Relaxed surfaces of WRh (P4/mmm)

Miller indices refer to the conventional cell with roughly a = 2.8 Å, c = 3.9 Å. A slab's termination, or an adsorbate's site, needn't be the most stable one. Unless it was free, the lattice is the bulk crystal's, which may come from another functional.

A (101) slab (7 Rh and 7 W atoms), relaxed in r2SCAN:
14
Lattice="2.7361 0 0 0 4.7699 0 0 0 28.1872" pbc="T T F"
Rh 1.368 2.45 7.419
W 0 0.03 7.474
Rh 1.368 0.799 9.615
W 0 3.206 9.559
W 0 1.632 11.866
Rh 1.368 4.014 11.852
W 0 0.062 14.094
Rh 1.368 2.447 14.094
Rh 1.368 0.88 16.335
W 0 3.261 16.321
W 0 1.688 18.628
Rh 1.368 4.095 18.572
W 0 0.094 20.713
Rh 1.368 2.444 20.768

A (100) slab (12 Rh and 12 W atoms), relaxed in r2SCAN:
24
Lattice="2.7361 0 0 0 7.8144 0 0 0 31.1563" pbc="T T F"
Rh 1.368 5.861 7.521
W 0 3.984 8.855
W 0 7.737 8.855
Rh 1.368 1.954 9.94
Rh 1.368 5.861 10.145
W 0 0.055 11.468
W 0 3.852 11.468
Rh 1.368 1.954 12.843
Rh 1.368 5.861 12.838
W 0 3.926 14.228
W 0 7.796 14.228
Rh 1.368 1.954 15.566
Rh 1.368 5.861 15.59
W 0 0.019 16.929
W 0 3.888 16.929
Rh 1.368 1.954 18.318
Rh 1.368 5.861 18.313
W 0 3.962 19.688
W 0 7.759 19.688
Rh 1.368 1.954 21.011
Rh 1.368 5.861 21.216
W 0 0.077 22.301
W 0 3.83 22.301
Rh 1.368 1.954 23.635

A (201) slab (12 Rh and 12 W atoms), relaxed in r2SCAN with the first 10 atoms held:
24
Lattice="2.7361 0 0 0 8.2796 0 0 0 29.5885" pbc="T T F"
W 0 1.879 11.889
Rh 1.368 7.863 12.535
W 0 5.567 13.18
Rh 1.368 3.271 13.826
W 0 0.975 14.471
Rh 1.368 6.959 15.117
W 0 4.663 15.763
Rh 1.368 2.367 16.408
W 0 0.071 17.054
Rh 1.368 6.055 17.699
Rh 1.368 1.354 7.507
W 0 7.409 8.135
Rh 1.368 5.132 8.692
W 0 2.8 9.287
Rh 1.368 0.478 9.974
W 0 6.427 10.556
Rh 1.368 4.144 11.246
W 0 3.78 18.379
Rh 1.368 1.491 18.974
W 0 7.426 19.691
Rh 1.368 5.096 20.402
W 0 2.806 20.83
Rh 1.368 0.524 21.508
W 0 6.628 22.106

A (001) slab (4 Rh and 4 W atoms), relaxed in r2SCAN with the first 4 atoms held:
8
Lattice="2.7361 0 0 0 2.7361 0 0 0 28.4153" pbc="T T F"
W 0 0 11.277
Rh 1.368 1.368 13.231
W 0 0 15.184
Rh 1.368 1.368 17.138
W 0 0 7.394
Rh 1.368 1.368 9.301
W 0 0 19.094
Rh 1.368 1.368 20.887
